Relaxed structures: amorphous SiO2/HfO2 with an oxide layer of 75% Ac and 25% Cs

Each slab has the added oxide between SiO2 below and HfO2 above. Learned potentials melted, quenched and relaxed it. DFT then relaxed only its middle, for up to 12 steps.

A slab (Ac6Cs2Hf24O106Si24), relaxed in r2SCAN:
162
Lattice="10.5 0 0 0 10.5 0 0 0 30" pbc="T T F"
O 3.771 7.743 5.322
O 9.585 5.311 5.425
O 9.465 2.635 5.548
O 9.933 0.17 5.6
O 1.26 6.575 5.599
O 5.697 9.625 5.602
O 1.648 9.165 5.7
O 7.476 1.032 5.963
Si 2.315 7.725 6.018
O 9.752 8.157 5.978
O 6.062 6.858 6.093
Si 5.131 8.196 6.109
Si 10.224 6.617 6.163
Si 9.016 1.282 6.316
O 4.958 1.707 6.299
Si 0.182 9.459 6.316
Si 6.038 0.501 6.425
Si 9.757 3.975 6.353
O 5.662 4.224 6.667
O 0.708 3.971 7.071
Si 4.71 3.021 7.237
O 3.136 3.356 7.265
Si 5.891 5.716 7.267
O 8.655 4.036 7.542
O 2.402 7.455 7.628
O 9.818 6.382 7.735
O 4.741 8.423 7.679
O 9.345 1.273 7.937
O 0.458 9.829 7.892
O 6.136 0.165 7.985
Si 1.774 3.389 8.136
O 4.539 5.926 8.159
O 7.151 5.95 8.256
Si 8.667 5.42 8.376
Si 3.788 7.325 8.435
O 1.317 1.88 8.566
Si 0.189 0.711 8.725
O 5.104 2.772 8.781
O 2.026 4.306 9.515
Si 5.965 10.354 9.597
O 8.99 5.072 9.903
O 3.592 7.83 9.892
O 4.382 10.319 10.053
O 6.565 8.959 10.232
O 10.287 0.557 10.282
O 6.529 1.214 10.304
Si 5.74 2.646 10.27
O 1.837 9.714 10.303
Cs 10.045 7.889 10.418
O 6.67 3.939 10.575
Si 3.332 9.239 10.602
Si 2.18 4.969 11.062
Si 7.827 4.977 11.057
O 7.381 6.531 11.13
O 2.068 1.544 11.198
Si 1.072 0.301 11.275
O 3.539 5.886 11.33
O 4.552 2.608 11.372
O 0.935 5.782 11.607
Si 6.797 7.99 11.614
Si 3.12 2.342 12.128
O 3.298 8.718 12.137
O 2.398 3.802 12.228
O 8.52 4.426 12.395
Si 3.842 7.111 12.405
O 5.434 7.487 12.358
O 7.82 8.768 12.545
O 0.651 10.244 12.691
O 7.672 1.882 13.061
O 3.343 1.574 13.486
Si 8.239 3.311 13.591
O 3.183 6.823 13.82
Ac 8.938 10.449 13.931
Ac 0.886 5.253 14.108
O 9.595 3.107 14.453
Ac 5.49 1.79 14.624
O 7.07 3.888 14.577
Ac 2.244 9.383 14.692
O 0.79 7.5 15.243
O 7.149 0.283 15.435
O 9.338 5.699 15.537
O 4.326 10.259 15.545
Cs 5.227 6.088 15.668
O 2.47 4.395 15.83
O 0.763 0.554 15.904
O 8.993 8.869 16.228
Hf 9.95 7.159 16.644
Ac 8.249 3.837 16.731
O 5.676 2.901 16.778
O 9.011 1.378 17.116
Si 0.146 1.272 17.168
O 2.816 8.616 17.181
Hf 7.761 10.128 17.193
O 6.263 8.552 17.361
Hf 4.557 9.712 17.388
O 0.614 2.822 17.695
Hf 2.171 4.368 17.679
O 0.969 6.027 17.815
O 6.141 0.481 18.127
O 8.86 5.948 18.148
O 3.607 0.837 18.36
Hf 5.244 2.248 18.568
O 3.414 6.034 18.555
O 0.387 0.582 18.661
Hf 2.27 7.815 18.917
O 3.658 3.546 18.954
O 0.141 7.947 19.051
O 6.632 3.62 19.169
O 8.482 9.453 19.171
O 4.242 8.886 19.457
Hf 10.289 5.85 19.584
Ac 6.68 7.947 19.643
O 1.297 4.295 19.807
Hf 0.251 2.478 19.933
O 9.248 3.962 19.999
Hf 10.255 9.806 20.07
Hf 3.436 0.158 20.214
O 1.797 9.393 20.211
Hf 3.494 5.081 20.281
O 9.307 1.211 20.644
O 5.093 1.319 20.629
Hf 7.44 4.451 20.649
O 5.447 5.804 20.645
O 1.986 6.533 20.643
O 1.857 1.506 20.687
O 8.558 6.361 20.694
O 0.085 2.868 22.272
O 3.59 2.867 22.265
O 7.089 2.868 22.268
O 0.09 8.119 22.282
O 3.592 8.12 22.282
O 7.093 8.122 22.283
O 0.089 0.341 22.469
O 3.589 0.34 22.468
O 7.089 0.341 22.476
O 0.091 5.593 22.47
O 3.591 5.593 22.465
O 7.09 5.596 22.47
Hf 1.839 1.457 22.752
Hf 5.339 1.456 22.754
Hf 8.838 1.459 22.758
Hf 1.841 6.71 22.763
Hf 5.34 6.711 22.762
Hf 8.841 6.711 22.764
Hf 0.089 4.122 23.856
Hf 3.589 4.12 23.85
Hf 7.088 4.12 23.854
Hf 0.089 9.375 23.864
Hf 3.589 9.374 23.865
Hf 7.089 9.373 23.868
O 1.84 2.829 24.221
O 5.338 2.826 24.223
O 8.836 2.828 24.229
O 1.839 8.081 24.236
O 5.341 8.078 24.238
O 8.842 8.081 24.239
O 1.839 0.024 24.286
O 5.336 0.022 24.29
O 8.84 0.023 24.29
O 1.841 5.269 24.283
O 5.337 5.267 24.283
O 8.839 5.269 24.284

A slab (Ac6Cs2Hf24O106Si24), relaxed in r2SCAN:
162
Lattice="10.5 0 0 0 10.5 0 0 0 30" pbc="T T F"
O 0.125 0.099 5.157
O 0.422 7.996 5.215
O 2.744 9.601 5.364
O 8.546 9.056 5.461
O 8.246 1.367 5.582
Si 1.164 9.407 5.623
O 8.871 6.288 5.724
O 7.656 3.997 5.766
Si 9.131 0.048 5.864
Si 9.46 7.758 5.945
O 4.395 0.877 6.314
O 6.388 6.367 6.301
O 4.925 8.612 6.379
Si 7.702 5.45 6.5
Si 3.871 9.848 6.549
Si 7.792 2.586 6.571
O 3.899 6.18 7.021
O 3.931 3.467 7.125
Si 5.206 7.167 7.062
O 6.352 2.299 7.225
O 1.158 9.436 7.234
Si 4.771 2.083 7.357
O 9.299 10.493 7.493
O 9.624 7.905 7.58
O 8.867 2.793 7.782
Si 3.706 4.853 7.957
Si 10.282 9.322 8.041
O 7.91 5.144 8.106
O 3.472 9.816 8.137
O 5.641 7.363 8.627
O 2.251 5.004 8.656
O 4.45 1.598 8.87
Si 8.786 3.986 8.893
O 4.968 4.891 9.036
O 10.239 4.569 9.215
Si 3.819 0.179 9.452
O 0.002 9.68 9.578
Si 5.668 6.21 9.759
Si 1.177 4.845 9.886
O 2.416 0.166 10.245
O 8.083 3.438 10.235
O 7.174 6.141 10.361
O 4.897 10.207 10.549
O 1.081 6.224 10.742
O 1.555 3.518 10.787
Si 0.973 10.154 10.784
O 4.725 6.438 11.029
O 0.527 1.008 11.573
Cs 4.55 3.256 11.718
O 9.259 7.122 11.683
O 0.937 8.8 11.689
Si 8.356 3.422 11.839
Si 7.829 6.373 11.843
Si 0.398 7.24 11.848
Si 0.872 2.583 11.993
Si 5.119 9.928 12.143
O 9.894 3.217 12.208
O 6.702 10.215 12.414
O 7.387 2.304 12.47
O 7.993 4.871 12.466
O 4.55 8.479 12.508
Si 5.03 6.936 12.579
O 6.693 7.081 12.752
O 4.331 0.485 13.118
Si 7.426 0.886 13.327
O 1.712 2.658 13.337
O 0.864 6.779 13.302
O 4.346 5.883 13.521
O 8.882 0.506 13.765
O 6.396 1.127 14.604
Si 4.885 0.39 14.71
Ac 0.547 0.49 14.915
Si 0.503 7.37 14.851
O 9.412 7.557 14.943
Ac 2.866 4.57 15.027
O 1.357 8.734 15.131
O 5.12 9.371 15.143
O 3.937 1.155 15.744
Cs 8.936 4.41 15.715
O 1.005 6.099 15.735
Ac 7.529 8.767 15.927
O 4.947 4.086 16.298
O 9.34 10.27 16.425
O 3.698 6.624 16.592
O 1.473 3.447 16.844
O 7.003 6.511 16.98
O 1.285 0.538 17.235
Ac 3.336 9.269 17.179
Hf 5.192 5.648 17.44
Ac 5.394 2.086 17.755
O 5.901 10 17.809
Ac 1.611 5.977 18.141
Hf 10.168 10.15 18.221
Hf 1.77 2.301 18.436
O 8.485 8.338 18.444
O 0.867 8.484 18.379
O 3.52 3.365 18.67
O 6.699 4.487 18.707
O 9.604 5.25 18.722
O 3.392 0.81 18.827
Hf 7.953 6.417 18.818
O 8.236 0.476 18.977
O 4.048 5.754 19.082
O 0.052 1.574 19.308
O 3.084 8.029 19.383
O 6.263 7.399 19.529
Hf 6.914 9.415 19.47
O 1.321 4.08 19.843
O 5.42 2.444 20.391
Hf 1.307 8.404 20.438
O 10.437 9.789 20.39
Hf 3.54 4.254 20.544
O 0.375 6.61 20.635
Hf 4.515 7.311 20.632
O 5.186 9.538 20.576
Hf 9.174 0.869 20.732
Hf 6.703 4.023 20.658
Hf 10.12 4.866 20.693
Hf 3.998 0.702 20.753
O 8.134 5.613 20.862
O 5.36 5.379 21.059
O 2.857 2.413 21.227
O 8.284 2.715 21.169
O 7.903 9.826 21.228
O 2.869 6.105 21.266
O 2.62 9.733 21.279
O 4.119 0.81 22.848
O 9.371 0.811 22.86
O 4.119 4.317 22.853
O 9.37 4.313 22.861
O 4.118 7.809 22.85
O 9.371 7.808 22.86
O 1.592 0.81 23.046
O 6.843 0.811 23.05
O 1.589 4.313 23.041
O 1.588 7.807 23.047
O 6.844 4.312 23.05
O 6.843 7.811 23.053
Hf 2.708 2.562 23.328
Hf 7.961 2.561 23.341
Hf 2.709 6.061 23.333
Hf 7.961 6.063 23.344
Hf 2.706 9.559 23.33
Hf 7.959 9.561 23.342
Hf 0.126 0.809 24.441
Hf 5.369 0.81 24.435
Hf 0.127 4.31 24.442
Hf 5.373 4.311 24.438
Hf 0.124 7.808 24.445
Hf 5.368 7.81 24.439
O 4.076 2.562 24.802
O 9.33 2.561 24.815
O 4.074 6.069 24.811
O 9.328 6.066 24.821
O 4.075 9.562 24.803
O 9.332 9.562 24.814
O 1.273 2.563 24.857
O 6.517 2.561 24.862
O 1.273 6.056 24.864
O 6.516 6.059 24.866
O 1.274 9.557 24.863
O 6.517 9.561 24.866

A slab (Ac6Cs2Hf24O106Si24), relaxed in r2SCAN:
162
Lattice="10.5 0 0 0 10.5 0 0 0 30" pbc="T T F"
O 7.008 1.477 5.314
O 7.602 4.289 5.348
O 7.91 9.407 5.4
O 3.692 1.853 5.515
O 3.615 4.779 5.615
O 8.846 6.849 5.573
O 2.352 7.379 5.69
O 5.194 10.15 5.719
O 0.074 8.82 5.923
O 2.514 9.981 6.017
Si 6.789 10.482 5.959
Si 7.038 2.917 6.084
Si 9.007 8.393 6.126
Si 7.943 5.652 6.22
Si 3.836 0.393 6.269
Si 3.943 3.288 6.269
Si 2.973 6.073 6.438
Si 1.629 8.667 6.411
O 6.534 6.389 6.532
O 5.534 3.272 6.625
O 1.665 5.462 7.189
O 8.116 2.613 7.25
O 4.109 6.675 7.444
O 2.869 3.189 7.499
O 8.678 5.124 7.584
O 6.96 10.434 7.58
O 8.649 8.45 7.724
O 0.127 3.354 7.803
O 3.984 0.674 7.874
Si 5.672 6.67 7.863
Si 1.584 4.051 7.967
O 1.655 8.47 8.037
Si 9.042 3.619 8.098
Si 7.398 9.168 8.5
O 6.181 8.06 8.559
O 5.913 5.393 8.832
Si 3.595 0.523 9.418
O 1.845 4.347 9.523
Si 1.63 8.76 9.637
O 8.709 3.48 9.651
O 2.169 10.313 9.715
O 7.837 9.852 9.883
O 3.501 2.033 9.959
O 0.155 8.589 10.255
O 4.739 10.289 10.334
Si 5.561 5.295 10.428
O 2.623 7.921 10.599
O 4.127 5.953 10.728
O 5.391 3.716 10.795
Si 1.565 4.196 11.087
Si 4.16 2.789 11.211
Si 9.152 3.126 11.159
Si 8.129 0.026 11.325
O 0.275 3.25 11.27
O 6.737 5.963 11.274
O 8.761 1.545 11.388
Si 2.95 6.683 11.604
O 9.162 6.852 11.603
O 1.618 5.679 11.71
Si 10.096 8.191 11.773
Si 5.111 0.071 11.893
O 2.853 3.501 11.887
O 6.714 0.095 12.109
O 8.5 4.23 12.132
O 9.1 9.517 12.109
O 4.675 1.647 12.238
Si 8.049 5.839 12.246
Cs 1.293 0.61 12.883
O 0.662 8.195 12.918
O 3.451 6.805 13.118
O 4.398 9.8 13.059
O 7.712 6.199 13.757
O 0.71 3.328 14.028
O 5.088 3.796 14.344
Ac 2.838 4.591 14.509
Ac 5.145 1.399 14.952
Ac 3.914 8.334 14.978
Cs 9.113 8.678 15.074
Si 0.012 3.296 15.456
Ac 6.852 4.847 15.636
O 6.12 9.781 15.642
O 8.945 3.555 15.779
O 2.648 10.207 15.779
O 0.247 1.851 16.23
O 3.196 2.442 16.233
O 2.715 6.462 16.23
O 0.909 4.368 16.334
O 6.202 2.753 16.73
Hf 1.884 0.981 17.015
O 9.824 6.631 17.074
O 4.821 4.947 17.155
O 5.139 7.806 17.161
Hf 1.192 5.953 17.468
Hf 6.204 9.638 17.606
Hf 4.488 3.044 17.744
O 5.122 0.763 17.84
O 7.984 0.138 18.124
Ac 8.885 2.464 18.186
Hf 4.107 6.49 18.22
O 0.361 0.295 18.43
O 7.69 4.727 18.525
O 2.662 4.74 18.62
O 2.304 7.511 18.607
O 7.712 8.036 18.664
O 2.778 1.438 18.756
Hf 8.938 6.316 18.817
O 0.088 5.215 19.18
Hf 9.23 9.575 19.403
O 5.339 9.157 19.535
O 5.194 3.256 19.614
O 10.199 7.798 19.568
O 5.352 6.281 19.827
O 0.253 2.707 19.906
Hf 1.31 1.052 20.247
Hf 1.569 4.335 20.294
Hf 6.652 4.44 20.308
Ac 4.883 0.885 20.352
Hf 6.542 7.899 20.397
Hf 1.517 8.153 20.382
O 7.746 2.882 20.729
O 7.858 6.224 20.784
O 7.821 9.557 20.845
O 2.708 9.825 20.808
O 0.132 9.932 20.773
O 2.641 2.676 20.932
O 2.235 6.272 20.913
O 1.292 1.01 22.497
O 6.541 0.993 22.497
O 1.292 4.504 22.49
O 6.541 4.494 22.491
O 1.291 8.012 22.494
O 6.541 7.996 22.495
O 3.821 1.001 22.69
O 9.071 1.003 22.693
O 3.82 4.501 22.686
O 9.071 4.501 22.692
O 3.82 8.004 22.688
O 9.069 8.006 22.694
Hf 2.705 2.751 22.976
Hf 7.957 2.75 22.978
Hf 7.958 6.25 22.977
Hf 2.709 6.253 22.972
Hf 2.704 9.753 22.979
Hf 7.954 9.753 22.981
Hf 0.041 1.006 24.084
Hf 5.29 0.996 24.081
Hf 0.046 4.503 24.079
Hf 5.293 4.496 24.076
Hf 0.043 8.006 24.081
Hf 5.292 7.996 24.079
O 6.586 2.744 24.449
O 6.59 6.24 24.45
O 1.342 6.256 24.445
O 4.144 2.749 24.503
O 1.339 2.759 24.452
O 9.396 2.755 24.509
O 4.148 6.249 24.5
O 9.401 6.255 24.503
O 4.143 9.749 24.507
O 6.585 9.741 24.455
O 1.337 9.757 24.454
O 9.394 9.758 24.51

A slab (Ac6Cs2Hf24O106Si24), relaxed in r2SCAN:
162
Lattice="10.5 0 0 0 10.5 0 0 0 30" pbc="T T F"
O 0.666 5.363 5.138
O 9.705 2.914 5.22
O 2.442 7.147 5.507
O 10.183 0.298 5.647
O 4.953 0.424 5.578
O 7.594 1.298 5.658
O 0.193 8.203 5.744
O 2.316 9.972 5.744
Si 9.18 1.547 5.996
Si 10.303 4.247 5.953
O 4.221 5.457 5.986
Si 0.956 6.766 5.961
O 5.508 2.968 6.113
O 4.506 8.368 6.206
Si 0.749 9.684 6.21
Si 6.073 1.426 6.26
O 6.653 5.391 6.251
Si 3.874 9.891 6.281
O 9.153 5.271 6.412
Si 3.725 6.947 6.443
Si 5.353 4.503 6.63
O 0.578 3.699 7.274
Si 7.882 5.614 7.257
O 9.308 1.839 7.595
O 0.909 6.389 7.56
O 6.154 0.969 7.826
O 0.769 9.697 7.843
O 3.804 10.355 7.845
O 7.91 7.113 7.907
O 3.369 6.848 8.04
O 5.13 4.514 8.252
Si 10.492 2.656 8.37
O 7.689 4.542 8.478
O 1.204 1.643 8.748
Si 2.011 6.292 8.746
Si 4.909 0.551 8.795
Si 0.381 0.133 9.18
O 2.42 4.853 9.311
Si 6.302 4.688 9.367
O 9.174 0.064 9.595
Si 7.953 7.019 9.579
O 4.258 1.651 9.721
O 9.913 3.293 9.738
O 6.04 10.189 9.736
O 6.611 6.151 10.042
O 1.35 7.106 9.973
O 9.32 6.296 10.098
O 7.851 8.45 10.254
Si 7.662 10.06 10.269
O 5.841 3.66 10.522
O 1.142 10.264 10.559
Si 4.571 2.688 10.922
Si 2.602 4.817 10.953
Si 0.192 6.493 10.964
O 3.128 3.329 11.196
O 0.866 4.851 11.235
Si 10.408 3.395 11.282
Cs 3.873 8.537 11.282
O 0.699 2.089 11.72
O 3.441 5.89 11.68
O 7.472 0.07 11.795
Si 1.175 0.537 12.063
O 5.001 2.107 12.342
O 9.258 3.836 12.292
O 0.104 7.266 12.285
O 2.784 0.621 12.452
O 0.313 10.293 13.138
Si 4.055 1.166 13.341
Si 6.794 10.251 13.298
Cs 5.893 5.084 13.363
O 5.147 10.432 13.468
O 7.042 8.706 13.666
Si 9.718 4.359 13.828
O 0.806 4.379 14.026
O 8.915 5.745 14.078
Ac 9.448 8.348 14.057
O 7.585 0.719 14.323
O 3.648 1.928 14.669
O 9.189 3.282 14.935
Hf 8.247 1.65 15.98
Ac 1.317 3.209 16.088
O 8.439 7.807 16.119
O 7.006 3.124 16.407
O 10.138 1.323 16.527
Ac 8.438 5.345 16.52
Ac 6.251 8.555 16.672
Ac 4.893 2.1 16.905
O 7.051 0.309 17.096
O 4.062 10.167 17.141
O 3.364 4.128 17.203
O 0.145 4.941 17.354
O 6.563 6.174 17.73
Ac 10.479 0.052 18.551
O 2.19 1.153 18.793
O 8.459 1.546 18.917
O 1.872 8.932 18.936
O 5.496 8.966 19.038
O 8.441 9.157 19.02
Hf 3.555 10.175 19.025
O 5.225 1.052 19.134
O 5.25 3.639 19.087
Hf 3.399 4.711 19.125
O 1.629 3.603 19.176
O 8.587 4.389 19.162
Hf 7.039 0.138 19.362
Hf 0.155 5.025 19.36
Hf 6.638 5.161 19.456
O 2.004 6.105 19.695
O 4.749 6.139 19.851
O 10.154 6.881 19.966
O 10.47 1.486 20.591
Hf 8.703 2.68 20.593
O 7.168 6.729 20.605
Hf 1.57 7.881 20.552
Hf 1.838 2.227 20.658
Hf 5.182 2.356 20.748
Hf 5.365 7.85 20.678
Hf 8.705 8.07 20.661
O 3.519 1.12 20.978
O 7.019 1.398 20.965
O 3.471 3.752 21.034
O 3.491 8.757 20.969
O 6.892 3.903 21.146
O 10.355 4.009 21.129
O 10.482 9.117 21.116
O 6.946 9.247 21.15
O 1.707 2.718 22.785
O 5.21 2.715 22.78
O 8.709 2.719 22.779
O 1.716 7.968 22.767
O 5.21 7.967 22.777
O 8.709 7.969 22.77
O 1.715 5.243 22.969
O 5.213 5.243 22.97
O 8.713 5.247 22.968
O 1.713 10.498 22.963
O 5.214 10.494 22.976
O 8.711 10.497 22.971
Hf 10.462 9.384 23.249
Hf 3.463 4.128 23.263
Hf 6.963 4.129 23.259
Hf 10.461 4.131 23.264
Hf 3.462 9.38 23.255
Hf 6.963 9.381 23.261
Hf 1.712 1.463 24.365
Hf 5.213 1.466 24.365
Hf 8.713 1.468 24.363
Hf 1.715 6.72 24.353
Hf 5.214 6.714 24.36
Hf 8.714 6.719 24.356
O 3.462 2.76 24.739
O 6.96 2.76 24.734
O 10.456 2.764 24.741
O 3.457 8.012 24.73
O 6.966 8.009 24.733
O 10.464 8.014 24.72
O 3.459 0.317 24.784
O 6.965 0.318 24.791
O 10.465 0.32 24.781
O 3.465 5.569 24.785
O 6.964 5.568 24.784
O 10.464 5.574 24.783

A slab (Ac6Cs2Hf24O106Si24), relaxed in r2SCAN:
162
Lattice="10.5 0 0 0 10.5 0 0 0 30" pbc="T T F"
O 6.724 8.22 5.032
O 9.567 7.525 5.053
O 1.742 6.793 5.509
O 4.538 7.1 5.553
Si 8.147 7.855 5.821
Si 0.199 6.823 6.032
Si 5.357 8.448 5.97
O 7.968 3.675 6.202
O 10.166 5.298 6.281
Si 3.17 6.574 6.281
O 4.016 9.436 6.312
O 6.979 1.038 6.494
O 5.403 3.307 6.482
O 3.407 5.007 6.533
O 8.493 9.266 6.603
O 7.877 6.436 6.666
Si 6.842 2.643 6.83
Si 8.683 5.002 6.887
O 6.141 8.973 7.327
Si 7.304 10.127 7.315
Si 4.506 4.257 7.449
O 0.11 7.643 7.433
O 3.148 7.397 7.686
Si 3.329 9.028 7.761
O 1.824 9.548 8.01
O 6.963 2.756 8.44
O 5.345 5.358 8.362
O 3.683 3.305 8.46
O 8.854 4.557 8.461
Si 0.592 8.653 8.597
O 7.638 0.006 8.841
O 9.391 1.949 9.087
O 4.172 9.455 9.076
O 10.077 9.801 9.081
Si 8.323 3.198 9.235
Si 9.036 0.426 9.505
Si 2.879 3.831 9.761
O 1.368 4.274 9.793
Si 5.184 5.762 9.916
O 5.561 7.341 9.931
O 1.015 7.937 9.981
O 3.749 5.132 10.364
Si 4.644 8.588 10.385
O 7.942 3.304 10.824
O 3.01 2.624 10.869
O 6.247 5.137 10.941
O 8.781 0.417 11.086
O 3.419 7.763 11.073
Si 1.839 7.991 11.388
O 5.405 9.482 11.531
Si 6.636 3.775 11.744
O 5.455 2.637 11.767
O 1.985 9.508 12.044
Si 3.887 2.509 12.23
Ac 1.077 4.294 12.174
O 0.261 1.986 12.289
Si 9.612 0.936 12.356
O 1.163 6.932 12.365
O 3.567 1.039 12.895
O 10.005 9.925 12.97
O 9.514 5.071 13.069
Si 5.656 9.175 13.138
Ac 8.881 7.214 13.213
O 3.328 3.591 13.263
O 6.869 4.18 13.271
Si 2.822 10.164 13.259
O 8.491 1.509 13.447
O 6.43 7.803 13.361
O 4.107 9.243 13.783
O 6.607 10.277 13.957
Cs 4.276 6.038 14.089
Si 0.143 9.733 14.453
O 1.675 10.338 14.472
Si 7.841 0.582 14.612
Ac 8.569 3.892 14.835
O 0.16 8.2 14.885
O 9.23 10.292 15.274
O 0.543 4.611 15.624
O 8.469 6.296 15.573
O 7.453 1.521 15.852
Cs 4.077 1.93 16.045
O 0.344 1.971 16.189
Si 0.59 3.457 16.752
Ac 0.337 6.824 16.837
Ac 7.013 6.726 17.374
Ac 9.155 1.046 17.546
O 1.944 3.647 17.623
O 9.613 3.676 17.602
O 5.861 4.509 17.634
O 5.887 8.788 17.65
O 9.137 8.126 18.11
O 1.897 8.184 18.058
O 4.061 2.613 19.343
O 7.533 2.627 19.344
O 0.391 2.357 19.446
Hf 5.693 3.897 19.426
O 7.746 5.241 19.438
O 3.918 10.46 19.401
O 0.485 5.086 19.493
O 3.815 5.107 19.519
Hf 5.686 9.332 19.454
O 7.58 10.455 19.451
Hf 2.262 3.661 19.593
O 0.35 10.05 19.591
Hf 9.279 3.724 19.721
Hf 2.389 9.056 19.67
Hf 9.022 8.996 19.884
O 7.088 7.937 20.13
O 4.293 7.979 20.082
O 1.988 7.487 20.915
Hf 0.48 1.062 21.05
Hf 4.029 1.264 21.013
Hf 3.813 6.317 21.044
Hf 7.43 1.298 21.067
O 2.237 2.281 21.144
Hf 0.511 6.189 21.132
Hf 7.623 6.295 21.096
O 9.433 7.452 21.063
O 5.746 2.437 21.219
O 9.216 2.302 21.261
O 5.738 5.375 21.334
O 2.206 4.975 21.542
O 9.242 4.952 21.538
O 2.222 10.283 21.512
O 5.734 10.363 21.461
O 9.175 10.28 21.574
O 0.469 0.945 23.193
O 3.981 0.946 23.19
O 7.474 0.952 23.19
O 0.477 6.194 23.185
O 3.972 6.197 23.188
O 7.473 6.199 23.185
O 0.475 3.665 23.381
O 3.973 3.667 23.378
O 7.474 3.672 23.385
O 0.472 8.917 23.383
O 3.973 8.919 23.387
O 7.473 8.922 23.381
Hf 2.224 4.783 23.668
Hf 5.723 4.786 23.668
Hf 9.225 4.784 23.668
Hf 2.223 10.031 23.673
Hf 5.723 10.037 23.675
Hf 9.223 10.037 23.674
Hf 0.473 2.198 24.776
Hf 3.974 2.2 24.772
Hf 7.473 2.199 24.777
Hf 0.472 7.445 24.771
Hf 3.972 7.446 24.774
Hf 7.472 7.449 24.77
O 2.225 0.903 25.143
O 2.223 6.15 25.143
O 5.722 6.154 25.142
O 9.225 6.153 25.139
O 5.727 0.905 25.15
O 9.221 0.904 25.151
O 2.224 3.345 25.198
O 5.721 3.348 25.197
O 9.224 3.347 25.2
O 2.22 8.593 25.201
O 5.723 8.595 25.2
O 9.221 8.594 25.198

A slab (Ac6Cs2Hf24O106Si24), relaxed in r2SCAN:
162
Lattice="10.5 0 0 0 10.5 0 0 0 30" pbc="T T F"
O 8.241 4.316 5.139
O 5.349 4.508 5.271
O 0.232 5.026 5.258
O 10.277 2.437 5.66
O 2.716 5.594 5.672
O 0.695 7.567 5.728
Si 9.689 3.949 5.844
O 0.072 10.287 5.907
Si 6.854 4.629 5.953
O 8.18 1.117 6.1
Si 1.188 6.043 6.075
O 2.595 9.152 6.087
Si 3.985 4.705 6.197
O 5.634 1.477 6.32
O 3.477 3.138 6.435
Si 0.996 9.025 6.395
Si 9.772 1.103 6.458
O 6.851 6.189 6.463
O 5.046 8.304 6.9
Si 7.044 1.832 7.015
Si 4.295 1.884 7.132
O 6.988 3.467 7.105
Si 3.743 9.258 7.236
O 3.729 0.395 7.45
O 4.532 5.652 7.447
Si 5.669 6.847 7.402
O 9.613 4.097 7.471
O 0.929 5.877 7.686
O 0.747 9.041 8.005
O 9.845 1.242 8.11
O 7.288 1.22 8.511
O 4.702 2.615 8.517
Si 10.188 5.199 8.51
O 3.22 8.6 8.629
O 8.946 6.193 8.794
O 6.398 7.083 8.828
Si 1.896 9.514 9.177
Si 8.71 1.055 9.27
O 2.303 3.25 9.332
O 2.394 0.579 9.445
Si 3.34 2.052 9.591
Si 7.625 6.401 9.688
O 0.259 4.679 9.922
O 8.537 10.197 10.186
Si 1.788 4.378 10.427
O 7.134 4.998 10.35
O 2.685 5.683 10.536
O 9.196 1.918 10.587
O 1.653 8.798 10.61
O 7.748 7.512 10.849
O 3.83 2.025 11.117
Ac 4.238 7.313 11.096
Si 9.04 0.547 11.548
O 10.167 7.481 11.7
O 1.808 3.568 11.868
Si 0.618 8.765 11.884
O 10.425 10.222 11.934
Si 6.875 5.015 11.997
Si 8.618 7.268 12.224
O 5.642 5.977 12.299
Si 3.046 2.641 12.436
O 8.281 5.696 12.58
O 6.674 3.57 12.677
O 8.356 0.797 12.93
O 3.891 8.414 13.15
O 2.401 1.472 13.32
O 4.072 3.562 13.28
O 1.291 8.636 13.345
O 8.31 8.235 13.413
Si 5.575 3.05 13.826
O 5.55 1.478 14.006
Cs 9.585 3.522 14.016
Si 2.716 8.552 14.211
Ac 9.384 9.956 14.689
Si 2.139 1.103 14.907
O 2.702 10.011 15.063
O 0.561 1.183 15.162
O 5.857 3.864 15.203
Cs 6.058 6.958 15.233
O 2.617 7.404 15.324
O 2.972 2.045 15.902
Ac 5.662 0.434 16.119
O 7.832 2.057 16.407
O 7.668 9.334 16.381
O 10.024 7.485 16.63
Ac 2.782 4.377 16.722
O 8.2 5.136 16.694
Hf 6.842 3.697 17.023
O 0.402 4.096 17.095
O 10.374 9.998 17.264
Ac 1.952 8.562 17.403
Hf 9.886 5.812 17.64
O 4.554 9.13 17.581
O 5.326 2.167 17.728
O 5.072 4.941 17.708
Hf 8.863 8.871 17.844
Ac 9.813 1.897 17.908
O 1.415 6.363 18.373
O 8.044 3.499 18.819
O 8.393 0.006 18.956
O 8.843 7.063 18.965
O 3.053 0.158 19.12
O 3.018 3.552 19.096
Hf 4.356 1.851 19.422
O 3.716 7.083 19.442
Hf 4.625 9.008 19.534
Hf 4.625 5.176 19.621
O 6.484 8.477 19.979
O 1.082 8.717 20.04
O 5.577 0.364 20.081
O 0.783 1.763 20.206
O 5.465 3.315 20.292
O 6.348 5.686 20.327
Hf 1.886 6.825 20.484
O 0.772 5.168 20.573
Hf 7.416 3.685 20.678
Hf 7.793 7.041 20.694
Hf 7.462 10.446 20.682
Hf 1.858 10.494 20.718
Hf 1.776 3.479 20.766
O 8.208 1.815 21.149
O 3.188 1.807 21.223
O 3.249 5.218 21.198
O 3.362 8.998 21.215
O 8.618 5.242 21.251
O 8.629 8.847 21.268
O 2.053 0.049 22.842
O 7.303 0.052 22.844
O 7.304 3.549 22.844
O 2.055 3.556 22.843
O 2.054 7.051 22.843
O 7.303 7.053 22.843
O 9.83 0.049 23.04
O 4.584 0.052 23.04
O 4.583 3.551 23.041
O 9.834 3.55 23.04
O 9.832 7.046 23.04
O 4.583 7.052 23.039
Hf 3.471 1.8 23.324
Hf 8.719 1.801 23.326
Hf 3.469 5.301 23.326
Hf 8.719 5.298 23.327
Hf 3.469 8.802 23.325
Hf 8.718 8.798 23.326
Hf 0.805 0.048 24.427
Hf 6.057 0.051 24.431
Hf 0.807 3.55 24.43
Hf 6.056 3.55 24.43
Hf 0.806 7.048 24.43
Hf 6.055 7.051 24.429
O 2.103 1.802 24.795
O 7.354 1.804 24.801
O 2.103 5.303 24.802
O 7.351 5.301 24.798
O 2.104 8.8 24.8
O 7.354 8.801 24.802
O 4.911 1.8 24.855
O 10.162 1.8 24.853
O 4.91 5.302 24.854
O 10.16 5.298 24.856
O 4.912 8.803 24.853
O 10.162 8.799 24.85
